Relaxed point defects in MgZnSeS (P3m1)

Each is one defect in a periodic cell, named by the atoms that it adds and removes. Nearby atoms may have rearranged, and its site needn't be the most stable one. Unless it was free, the lattice is the bulk crystal's, which may come from another functional.

Sn in place of one Se atom (Mg12S12Se11SnZn12, charge +3, atomic moments summing to 0.5 μB), relaxed in r2SCAN:
48
Lattice="8.0324 0 -6.5272 -4.0162 6.9562 -6.5272 4.0162 6.9562 6.5272" pbc="T T T"
Mg 4.001 6.957 -13.038
Se 6.04 3.415 -9.161
Se -0.024 6.978 -9.139
Se 6.044 10.393 -9.127
Sn 5.388 7.458 -8.293
Mg 5.977 3.474 -6.6
Mg 0.004 6.963 -6.569
Mg 6.028 10.438 -6.508
S 4.009 2.315 -5.837
S 8.009 2.345 -5.837
S -2.007 5.808 -5.839
S 6.003 5.823 -5.844
S 0.012 9.251 -5.8
S 8.033 9.3 -5.8
S 6 12.761 -5.81
S 1.926 5.749 -5.737
S 3.993 9.335 -5.748
Mg 3.916 6.978 -5.355
Zn 7.992 2.918 -3.682
Zn -1.776 5.556 -3.63
Zn 5.569 12.5 -3.617
Zn 3.997 2.29 -3.543
Zn 0.083 9.328 -3.516
Zn 8.034 9.281 -3.497
Zn 1.932 5.59 -3.423
Zn 6.042 5.802 -3.375
Zn 4 9.409 -3.388
Se 3.939 6.966 -2.7
Se 8.037 6.958 -2.661
Se 1.99 3.359 -2.605
Se 5.966 3.48 -2.614
Se 6.063 10.432 -2.573
Se 1.993 10.487 -2.596
Se 0.003 7.011 -2.516
Mg 8.01 6.968 -0.067
Mg 2.034 3.435 -0.042
Mg 5.998 3.505 0.003
Mg 4.026 6.938 -0.02
Mg 2.012 10.429 -0.025
Mg 5.997 10.401 0.02
Mg 0.101 6.968 0.159
S 2.061 5.731 0.748
S 6.029 5.812 0.72
S 3.989 9.238 0.706
Zn 5.986 5.825 3.047
Zn 4.014 9.186 3.021
Zn 2.046 5.862 3.061
Se 4.014 6.933 3.962

Sn in place of one Se atom (Mg24S24Se23SnZn24, atomic moments summing to 1.1 μB), loosely relaxed in r2SCAN:
96
Lattice="0 0 13.0543 12.0486 6.9562 0 0 13.9125 0" pbc="T T T"
Mg 1.998 3.508 0.01
Mg 5.998 3.489 -0.001
Mg 8.005 6.957 0.011
Mg 12.001 6.982 0.026
Mg 10.032 10.452 0.029
Mg 12.029 13.922 0.003
S 2 5.831 0.749
S 4.007 9.293 0.742
S 1.991 12.755 0.71
S 7.996 16.219 0.733
S 9.998 19.673 0.698
S 3.995 2.325 0.758
S 5.993 5.8 0.76
S 8.026 9.278 0.761
S 12.046 9.311 0.771
S 6 12.752 0.759
S 10.02 12.771 0.765
S 12.029 16.233 0.76
Zn 2.168 12.634 3.02
Zn 3.999 2.328 3.094
Zn 6.021 5.788 3.102
Zn 2.039 5.88 3.086
Zn 8.059 9.24 3.105
Zn 4.043 9.269 3.072
Zn 6.037 12.719 3.098
Zn 10.013 12.775 3.103
Zn 7.962 16.166 3.062
Zn 12.014 16.2 3.099
Zn 10.06 19.535 3.065
Zn 0.112 2.465 3.157
Se 8.033 6.917 3.907
Se 4.043 6.992 3.94
Sn 12.006 6.977 3.944
Se 2.005 10.382 3.93
Se 6.035 10.413 3.932
Se 10.038 10.472 3.931
Se 4.038 13.912 3.928
Se 7.997 13.886 3.949
Se 12.042 13.897 3.936
Se 9.962 17.25 3.926
Se 6.012 17.379 3.928
Se 2.095 3.613 3.959
Mg 2.014 3.522 6.54
Mg 6.015 3.494 6.518
Mg 4.021 6.983 6.53
Mg 8.019 6.971 6.486
Mg 2.006 10.44 6.527
Mg 6.03 10.443 6.524
Mg 10.024 10.47 6.521
Mg 4.014 13.935 6.525
Mg 8.02 13.932 6.532
Mg 12.043 13.924 6.524
Mg 10.024 17.393 6.506
Mg 12.044 7.01 6.891
S 4.008 2.336 7.288
S 2.011 5.834 7.297
S 6.019 5.809 7.28
S 9.998 5.79 7.311
S 4.017 9.298 7.287
S 8.036 9.281 7.283
S 12.043 9.375 7.35
S 2.036 12.75 7.32
S 6.014 12.763 7.28
S 10.031 12.781 7.291
S 8.016 16.246 7.288
S 12.041 16.246 7.267
Zn 4.024 2.336 9.629
Zn 2.001 5.818 9.633
Zn 6.022 5.814 9.62
Zn 4.025 9.288 9.628
Zn 8.02 9.285 9.628
Zn 6.024 12.766 9.614
Zn 10.043 12.765 9.631
Zn 8.017 16.241 9.627
Zn 12.039 16.233 9.599
Zn 10.002 5.794 9.652
Zn 12.043 9.328 9.696
Zn 2.025 12.75 9.661
Se 2.027 3.506 10.48
Se 6.02 3.5 10.463
Se 4.016 6.973 10.458
Se 8.016 6.977 10.476
Se 12.041 6.973 10.456
Se 1.999 10.427 10.46
Se 6.021 10.453 10.464
Se 10.014 10.457 10.488
Se 4.023 13.932 10.465
Se 8.026 13.922 10.46
Se 12.043 13.928 10.467
Se 10.036 17.385 10.451
Mg 4.009 6.975 13.045
Mg 1.983 10.423 13.04
Mg 4.009 13.927 13.048
Mg 8.006 13.906 13.047
Mg 10.013 17.365 13.032
Mg 6.025 10.441 13.052

Sn in place of one Se atom (Mg24S24Se23SnZn24, charge -1, atomic moments summing to 0.5 μB), loosely relaxed in r2SCAN:
96
Lattice="0 0 13.0543 12.0486 6.9562 0 0 13.9125 0" pbc="T T T"
Mg 1.99 3.487 0
Mg 1.99 10.436 0.005
Mg 3.992 13.903 0.006
Mg 12.013 6.952 0.098
S 9.946 5.75 0.612
S 3.992 2.313 0.743
S 1.989 5.82 0.714
S 5.979 5.785 0.707
S 4.013 9.265 0.71
S 8.013 9.265 0.736
S 12.023 9.321 0.725
S 6.019 12.741 0.716
S 10.019 12.774 0.707
S 7.992 16.213 0.709
S 12.024 16.233 0.738
S 2.011 12.734 0.768
Zn 10.028 5.792 2.976
Zn 10.01 12.811 3.047
Zn 3.975 2.303 3.096
Zn 2.016 5.841 3.058
Zn 5.988 5.782 3.054
Zn 4.05 9.23 3.05
Zn 8.024 9.245 3.093
Zn 11.986 9.365 3.135
Zn 6.063 12.744 3.058
Zn 7.999 16.219 3.054
Zn 12.009 16.244 3.094
Zn 2.062 12.655 3.19
Sn 0.004 0.016 3.891
Se 5.999 3.47 3.894
Se 2.023 3.56 3.903
Se 4.02 6.949 3.913
Se 7.967 6.928 3.882
Se 2.051 10.305 3.919
Se 6.018 10.431 3.898
Se 9.957 10.542 3.909
Se 4.096 13.896 3.912
Se 8.022 13.929 3.912
Se 12.037 13.915 3.896
Se 9.978 17.355 3.886
Mg 2.006 3.492 6.474
Mg 6.021 3.481 6.474
Mg 0.006 6.97 6.478
Mg 4.031 6.962 6.493
Mg 8.063 6.954 6.461
Mg 2.02 10.443 6.489
Mg 6.036 10.439 6.477
Mg 10.056 10.442 6.48
Mg 4.029 13.912 6.486
Mg 8.045 13.926 6.49
Mg 10.051 17.423 6.463
Mg 0.084 13.947 6.709
S 2.014 5.813 7.25
S 6.042 5.799 7.238
S 0.003 9.289 7.242
S 8.045 9.277 7.236
S 8.039 16.25 7.233
S 4.011 2.321 7.252
S 0.011 2.382 7.341
S 10.063 5.812 7.287
S 4.031 9.28 7.253
S 6.042 12.756 7.253
S 10.051 12.765 7.251
S 2.08 12.727 7.356
Zn 4.01 2.32 9.586
Zn 2.007 5.8 9.581
Zn 6.026 5.791 9.571
Zn 10.055 5.808 9.631
Zn 0 9.272 9.576
Zn 4.016 9.281 9.583
Zn 8.021 9.283 9.57
Zn 6.025 12.759 9.585
Zn 10.044 12.758 9.581
Zn 8.026 16.24 9.566
Zn 0.001 2.35 9.684
Zn 2.036 12.742 9.693
Se 6.023 3.479 10.421
Se 0.002 6.958 10.425
Se 4.021 6.959 10.41
Se 8.019 6.97 10.409
Se 6.021 10.442 10.426
Se 10.01 10.451 10.448
Se 8.035 13.923 10.41
Se 10.041 17.378 10.41
Se 0.013 0.011 10.5
Se 2.031 3.5 10.461
Se 2.006 10.407 10.463
Se 4.044 13.93 10.466
Mg 5.99 3.467 13.017
Mg 3.993 6.956 12.998
Mg 7.975 6.959 12.996
Mg 6.018 10.427 13.022
Mg 10.014 10.441 13.043
Mg 8.008 13.908 12.999
Mg 12.031 13.926 13.021
Mg 10.008 17.351 12.998

Sn in place of one Se atom (Mg24S24Se23SnZn24, charge +1, atomic moments summing to 1.6 μB), relaxed in r2SCAN:
96
Lattice="0 0 13.0543 12.0486 6.9562 0 0 13.9125 0" pbc="T T T"
Mg 2.03 3.497 0.002
Mg -0.001 6.954 0.007
Mg 4.016 6.956 0.007
Mg 8.003 6.964 0.003
Mg 2.015 10.405 0.002
Mg 6.024 10.436 0.008
Mg 10.019 10.45 0.002
Mg 4.042 13.922 0.004
Mg 8.033 13.911 0.008
Mg 6.026 17.388 0.011
Mg 10.036 17.361 0.005
S 0.001 2.327 0.729
S 10.033 5.793 0.727
S 2.015 12.748 0.729
S 4.016 2.319 0.769
S 2.007 5.805 0.774
S 6.018 5.79 0.774
S 0.001 9.273 0.769
S 4.024 9.273 0.774
S 8.031 9.274 0.767
S 6.03 12.75 0.774
S 10.041 12.758 0.773
S 8.028 16.226 0.775
Zn -0.001 2.56 3.034
Zn 9.836 5.68 3.03
Zn 2.216 12.633 3.034
Zn 2.02 5.835 3.103
Zn 5.996 5.783 3.104
Zn 4.045 9.26 3.104
Zn 8.015 9.283 3.093
Zn 6.061 12.747 3.104
Zn 10.04 12.783 3.103
Zn 4.036 16.24 3.096
Zn 8.009 16.208 3.105
Zn 12.044 16.214 3.095
Se 2.037 3.506 3.95
Se 0.004 6.958 3.949
Se 6.028 10.438 3.949
Se 4.021 6.963 3.956
Se 7.999 6.969 3.952
Se 2.015 10.396 3.952
Se 10.01 10.46 3.951
Se 4.055 13.921 3.951
Se 8.039 13.909 3.958
Se 6.027 17.39 3.952
Se 10.031 17.355 3.951
Sn 0.007 0.003 4.067
Mg 2.024 3.495 6.548
Mg 6.026 3.478 6.543
Mg 0 6.954 6.543
Mg 4.015 6.956 6.547
Mg 8.008 6.96 6.55
Mg 6.023 10.435 6.543
Mg 10.021 10.451 6.55
Mg 10.035 17.365 6.55
Mg 2.014 10.412 6.551
Mg 4.039 13.919 6.55
Mg 8.032 13.911 6.551
Mg 12.045 6.954 7.172
S 4.015 2.319 7.287
S 2.007 5.804 7.296
S 6.016 5.791 7.294
S 9.978 5.76 7.331
S 0 9.274 7.29
S 4.023 9.271 7.296
S 8.031 9.273 7.29
S 12.046 9.342 7.326
S 2.066 12.72 7.331
S 6.03 12.749 7.298
S 10.04 12.761 7.297
S 8.025 16.226 7.295
Zn 4.03 2.326 9.626
Zn 2.008 5.811 9.634
Zn 6.012 5.789 9.632
Zn 4.03 9.269 9.633
Zn 8.019 9.283 9.628
Zn 6.036 12.749 9.634
Zn 10.04 12.766 9.634
Zn 8.019 16.226 9.632
Zn 12.047 16.217 9.628
Zn 0 2.396 9.673
Zn 9.974 5.758 9.68
Zn 2.073 12.718 9.679
Se 0 0.002 10.399
Se 2.033 3.492 10.477
Se 6.027 3.479 10.478
Se -0.001 6.953 10.475
Se 4.018 6.956 10.477
Se 8.008 6.969 10.479
Se 2.01 10.408 10.477
Se 6.023 10.438 10.476
Se 10.02 10.447 10.479
Se 4.04 13.926 10.481
Se 8.034 13.915 10.475
Se 10.039 17.365 10.482
Mg 0.001 0 13.023

Sb in place of one S atom (Mg12S11SbSe12Zn12, charge +3, atomic moments summing to 1 μB), loosely relaxed in r2SCAN:
48
Lattice="8.0324 0 -6.5272 -4.0162 6.9562 -6.5272 4.0162 6.9562 6.5272" pbc="T T T"
Se 6.039 3.589 -9.234
Se 4.062 7.039 -9.14
Se 0.08 7.082 -9.108
Zn 4.015 9.411 -9.087
Se 6.125 10.6 -8.897
Mg 5.885 3.625 -6.692
Mg 2.092 3.491 -6.61
Mg 3.988 6.886 -6.519
Mg -0.019 6.977 -6.532
Mg 5.782 10.372 -6.093
S -2.066 5.765 -5.875
S 4.083 2.348 -5.783
S 1.966 5.775 -5.811
S 6.068 5.846 -5.773
S 8.045 9.448 -5.849
S 6.073 12.768 -5.825
S 3.791 9.186 -5.711
S -0.108 9.288 -5.694
Zn 4.049 2.395 -3.466
Zn 0.068 2.557 -3.488
Zn -1.986 5.912 -3.532
Zn 2.011 5.895 -3.502
Zn 8.036 9.386 -3.488
Zn 6.055 12.878 -3.473
Zn 6.01 5.931 -3.444
Zn 9.866 5.889 -3.382
Zn -0.001 9.297 -3.385
Zn 3.959 9.307 -3.36
Se 6 10.531 -2.697
Se 2.063 3.588 -2.624
Se 0 6.998 -2.622
Se 3.983 7.01 -2.565
Se 7.973 7.11 -2.581
Se 5.982 3.629 -2.533
Se 1.933 10.564 -2.463
Mg -0.034 11.938 -0.751
Mg 2.152 3.648 -0.102
Sb 0.028 1.267 -0.035
Mg 4.04 6.905 0.008
Mg 8.033 6.981 0.007
Mg -0.003 7.061 -0.043
Mg 5.887 3.526 0.077
Mg 2.27 10.337 0.145
S 6.042 5.818 0.846
S 1.973 5.867 0.84
S 4.211 9.188 0.778
Zn 6.197 5.884 3.142
Se 4.03 7.123 4.069

Sb in place of one S atom (Mg12S11SbSe12Zn12, charge +2, atomic moments summing to 0.5 μB), relaxed in r2SCAN:
48
Lattice="8.0324 0 -6.5272 -4.0162 6.9562 -6.5272 4.0162 6.9562 6.5272" pbc="T T T"
Se 4.038 7.217 -9.619
Se 6.02 3.522 -9.069
Se 0.026 6.968 -9.129
Se 6.183 10.586 -9.025
Mg 0.011 6.89 -6.568
Mg 5.795 3.577 -6.528
Mg 6.022 10.325 -6.458
Mg 1.96 10.445 -6.431
Mg 3.985 6.964 -6.21
S -1.901 5.598 -5.834
S 2.004 5.742 -5.77
S 6.034 5.823 -5.76
S 3.975 9.281 -5.768
S 8.068 9.255 -5.769
S 5.929 12.635 -5.824
S 3.986 2.264 -5.731
S -0.007 9.187 -5.737
Sb 8.044 1.692 -5.342
Zn -1.925 5.77 -3.535
Zn 5.971 12.757 -3.521
Zn 3.981 2.303 -3.407
Zn 1.989 5.832 -3.418
Zn 5.993 5.928 -3.405
Zn 0.044 9.27 -3.415
Zn 8.054 9.302 -3.445
Zn 4.033 9.361 -3.412
Zn 8.019 2.89 -2.984
Se 1.988 3.506 -2.567
Se -0.024 6.972 -2.598
Se 3.974 7.041 -2.606
Se 8.036 7 -2.612
Se 2.013 10.481 -2.618
Se 6.07 10.495 -2.604
Se 5.853 3.643 -2.481
Mg 0.017 13.234 -0.28
Mg 2.088 10.267 -0.056
Mg 2.244 3.584 -0.044
Mg 4.021 6.94 -0.005
Mg 8.004 6.924 -0.046
Mg 0.005 6.962 -0.024
Mg 6.019 10.393 -0.02
S 6.012 5.797 0.746
S 1.991 5.803 0.756
S 4.068 9.22 0.786
Zn 6.055 5.839 3.057
Zn 2.028 5.914 3.073
Zn 4.006 9.344 3.101
Se 4.051 7.013 3.851

Sb in place of one S atom (Mg24S23SbSe24Zn24, charge -1), relaxed in r2SCAN:
96
Lattice="0 0 13.0543 12.0486 6.9562 0 0 13.9125 0" pbc="T T T"
Mg 4.076 6.98 0
Mg 8.095 6.986 0.034
Mg 2.004 10.349 0.001
Mg 5.958 10.462 0.001
Mg 12.045 13.823 0.035
Mg 3.943 13.941 0.034
Mg 7.962 13.937 0.002
Mg 10.038 17.307 0.001
Mg 6.081 17.419 0.005
Sb 12.042 9.26 0.672
S 6.068 5.815 0.755
S 2.089 5.869 0.783
S 4.014 9.263 0.777
S 7.913 9.297 0.784
S 2.034 12.625 0.783
S 5.971 12.77 0.754
S 9.951 12.83 0.777
S 8.027 16.222 0.779
S 12.044 16.166 0.754
S 4.126 16.252 0.778
S 10.005 19.584 0.776
Zn 3.995 2.346 3.114
Zn 2.03 5.758 3.114
Zn 6.039 5.798 3.097
Zn 0.001 9.24 3.095
Zn 4.017 9.271 3.112
Zn 8.048 9.304 3.114
Zn 1.971 12.743 3.113
Zn 10.014 12.716 3.113
Zn 6.002 12.754 3.096
Zn 8.031 16.227 3.113
Zn 10.073 19.701 3.113
Zn -0.001 2.303 3.173
Se 6.035 3.484 3.943
Se 4.037 6.955 3.943
Se 8.046 6.96 3.92
Se 2.001 10.407 3.942
Se 6.01 10.443 3.945
Se 3.999 13.916 3.921
Se 8.007 13.911 3.942
Se 12.047 13.879 3.919
Se 10.05 17.363 3.941
Se 2.044 3.495 4.045
Se 10 10.451 4.042
Se 0 13.852 4.046
Mg 8.02 6.944 6.5
Mg 4.023 6.951 6.518
Mg 2.003 10.418 6.517
Mg 6.016 10.434 6.52
Mg 4.023 13.901 6.5
Mg 8.02 13.911 6.521
Mg 12.046 13.914 6.497
Mg 6.032 17.389 6.522
Mg 10.038 17.371 6.521
Mg 2.02 3.479 6.602
Mg 10.022 10.436 6.6
Mg 12.047 20.843 6.605
S 2.005 5.829 7.279
S 6.022 5.788 7.292
S 7.996 9.248 7.28
S 4.014 9.268 7.276
S 12.045 9.267 7.33
S 2.041 12.725 7.28
S 6.022 12.747 7.292
S 10.036 12.786 7.277
S 4.049 16.206 7.279
S 8.03 16.224 7.29
S 12.046 16.221 7.288
S 10.002 19.68 7.279
Zn 2.01 5.813 9.613
Zn 6.035 5.798 9.633
Zn -0.001 9.248 9.629
Zn 4.015 9.268 9.611
Zn 8.005 9.268 9.614
Zn 2.031 12.725 9.614
Zn 6.008 12.754 9.634
Zn 10.033 12.77 9.609
Zn 4.038 16.222 9.612
Zn 8.027 16.226 9.627
Zn 10.015 19.683 9.612
Zn 12.047 9.262 9.697
Se 2.057 3.499 10.391
Se 9.99 10.457 10.389
Se 0 13.84 10.387
Se 4.027 6.959 10.462
Se 8.038 6.957 10.482
Se 2.01 10.406 10.462
Se 6.004 10.436 10.462
Se 4.008 13.913 10.484
Se 8.017 13.913 10.463
Se 12.046 13.895 10.484
Se 6.036 17.395 10.467
Se 10.04 17.365 10.462
Mg 2.191 3.575 12.993
Mg 9.847 10.535 12.992
Mg 12.045 20.637 12.988

Sb in place of one S atom (Mg24S23SbSe24Zn24, charge +1, atomic moments summing to 1 μB), relaxed in r2SCAN:
96
Lattice="0 0 13.0543 12.0486 6.9562 0 0 13.9125 0" pbc="T T T"
Mg 4.06 6.969 -0.001
Mg 6 10.437 0.013
Mg 6.064 17.405 0.006
Mg 10.03 17.351 0.005
S 2.029 5.844 0.771
S 6.041 5.797 0.767
Sb 12.003 9.135 0.757
S 4.047 9.242 0.79
S 0.01 9.283 0.763
S 8.009 9.272 0.774
S 2.125 12.615 0.778
S 6.04 12.748 0.769
S 10.003 12.898 0.792
S 4.069 16.209 0.767
S 8.026 16.253 0.79
S 10.043 19.67 0.757
Zn 2.012 5.831 3.115
Zn 6.023 5.799 3.107
Zn 4.012 9.273 3.124
Zn 7.993 9.269 3.112
Zn 2.039 12.727 3.108
Zn 6.028 12.748 3.106
Zn 10.021 12.82 3.125
Zn 4.039 16.215 3.112
Zn 8.022 16.241 3.123
Zn 12.046 16.235 3.104
Zn 10.016 19.689 3.098
Zn 11.98 9.346 3.489
Se 2.034 3.501 3.946
Se 0.004 6.964 3.945
Se 4.023 6.956 3.949
Se 8.035 6.959 3.937
Se 4.019 13.913 3.936
Se 10.04 17.389 3.947
Se 12.046 20.857 3.921
Se 6.015 3.489 3.95
Se 2 10.425 3.95
Se 6.011 10.441 3.954
Se 9.946 10.504 4.012
Se 8.011 13.933 3.965
Mg 6.024 3.485 6.539
Mg 4.022 6.962 6.537
Mg 8.016 6.953 6.532
Mg 2.009 10.42 6.537
Mg 6.015 10.436 6.543
Mg 4.029 13.906 6.527
Mg 12.043 13.931 6.536
Mg 10.031 17.382 6.535
Mg 12.04 20.854 6.548
Mg 2.014 3.485 6.562
Mg 10.004 10.46 6.605
Mg 8.022 13.924 6.553
S 2.003 5.81 7.272
S 6.017 5.796 7.301
S 10.023 5.79 7.265
S 4.016 9.272 7.302
S 8.012 9.265 7.302
S 12.035 9.276 7.282
S 2.017 12.746 7.252
S 6.025 12.749 7.3
S 10.037 12.781 7.308
S 4.019 16.225 7.278
S 8.021 16.238 7.301
S 12.042 16.24 7.298
Zn 2.008 5.831 9.596
Zn 6.024 5.786 9.634
Zn 4.023 9.272 9.635
Zn 8.01 9.262 9.633
Zn 12.034 9.251 9.63
Zn 2.036 12.73 9.576
Zn 6.025 12.74 9.633
Zn 10.039 12.777 9.637
Zn 4.039 16.206 9.609
Zn 8.023 16.235 9.633
Zn 12.045 16.228 9.631
Zn 10.004 19.679 9.599
Se 2.009 3.478 10.404
Se 12.047 20.822 10.376
Se 6.013 3.473 10.476
Se 4.016 6.947 10.469
Se 0.005 6.952 10.474
Se 8.034 6.951 10.471
Se 2.009 10.428 10.457
Se 6.025 10.429 10.486
Se 10.035 10.437 10.46
Se 4.012 13.905 10.46
Se 8.022 13.916 10.47
Se 10.038 17.38 10.474
Mg 2.334 3.66 12.9
Mg 0.108 13.497 12.899
Mg 0.005 6.979 13.049
Mg 8.052 6.951 13.049
Mg 2.056 10.334 13.038
Mg 9.79 10.679 13.007
Mg 4.038 13.886 13.04
Mg 7.982 13.978 13.05

Sb in place of one S atom (Mg24S23SbSe24Zn24, atomic moments summing to 0.5 μB), relaxed in r2SCAN:
96
Lattice="0 0 13.0543 12.0486 6.9562 0 0 13.9125 0" pbc="T T T"
Mg 2.252 3.508 0.005
Mg 4.043 6.946 0.008
Mg 8.06 6.953 0.002
Mg 3.997 13.894 0
Mg 7.984 13.937 0.003
Mg 12.035 13.854 0.012
Sb 11.968 9.19 0.701
S 2.046 12.642 0.749
S 10.031 19.628 0.746
S 2.036 5.804 0.777
S 6.044 5.793 0.762
S 3.986 9.237 0.777
S 7.868 9.254 0.778
S 6.006 12.744 0.761
S 9.977 12.797 0.774
S 4.155 16.196 0.785
S 8.042 16.225 0.778
S 12.044 16.184 0.75
Zn 2.033 5.822 3.113
Zn 6.034 5.811 3.101
Zn 10.065 5.81 3.091
Zn 0.001 9.261 3.094
Zn 4.015 9.289 3.113
Zn 8.019 9.287 3.109
Zn 1.99 12.761 3.082
Zn 6.019 12.76 3.102
Zn 10.012 12.771 3.114
Zn 4.052 16.24 3.12
Zn 8.039 16.25 3.113
Zn 0.051 2.512 3.266
Se 0.01 0.067 3.904
Se 0.003 6.947 3.933
Se 8.049 6.962 3.921
Se 1.995 10.437 3.928
Se 6.016 10.452 3.947
Se 4.008 13.92 3.922
Se 8.014 13.939 3.947
Se 10.06 17.4 3.933
Se 2.107 3.545 4.04
Se 6.046 3.502 3.958
Se 4.037 6.979 3.952
Se 9.986 10.485 4.014
Mg 0.005 0.015 6.518
Mg 6.031 3.489 6.542
Mg 4.02 6.962 6.535
Mg 8.019 6.958 6.506
Mg 2.008 10.427 6.513
Mg 6.011 10.445 6.529
Mg 4.03 13.915 6.509
Mg 8.024 13.928 6.532
Mg 12.047 13.925 6.523
Mg 10.044 17.384 6.516
Mg 2.031 3.501 6.609
Mg 10.018 10.462 6.585
S 10.029 5.796 7.231
S 2.025 12.75 7.235
S 2.005 5.828 7.303
S 6.023 5.803 7.295
S 0.001 9.281 7.288
S 4.012 9.279 7.289
S 8.008 9.269 7.274
S 12.047 9.295 7.293
S 6.025 12.759 7.294
S 10.036 12.791 7.291
S 4.037 16.222 7.303
S 8.036 16.243 7.292
Zn 2.007 5.811 9.634
Zn 6.027 5.807 9.634
Zn 4.019 9.273 9.625
Zn 8.016 9.271 9.603
Zn 12.041 9.28 9.644
Zn 2.04 12.73 9.563
Zn 6.015 12.758 9.631
Zn 10.031 12.783 9.621
Zn 4.028 16.235 9.634
Zn 8.033 16.238 9.627
Zn 12.043 16.221 9.626
Zn 10.01 19.689 9.561
Se 0.002 13.862 10.315
Se 2.005 10.426 10.443
Se 10.013 10.458 10.42
Se 2.015 3.484 10.468
Se 6.032 3.49 10.468
Se 0 6.95 10.479
Se 4.021 6.96 10.477
Se 8.043 6.961 10.461
Se 6.019 10.439 10.459
Se 4.005 13.917 10.462
Se 8.017 13.922 10.47
Se 10.04 17.392 10.451
Mg 0.031 13.604 12.847
Mg 2.005 10.349 13.034
Mg 5.924 10.441 13.044
Mg 9.737 10.523 12.999
Mg 10.038 17.327 13.045
Mg 6.093 17.409 13.052
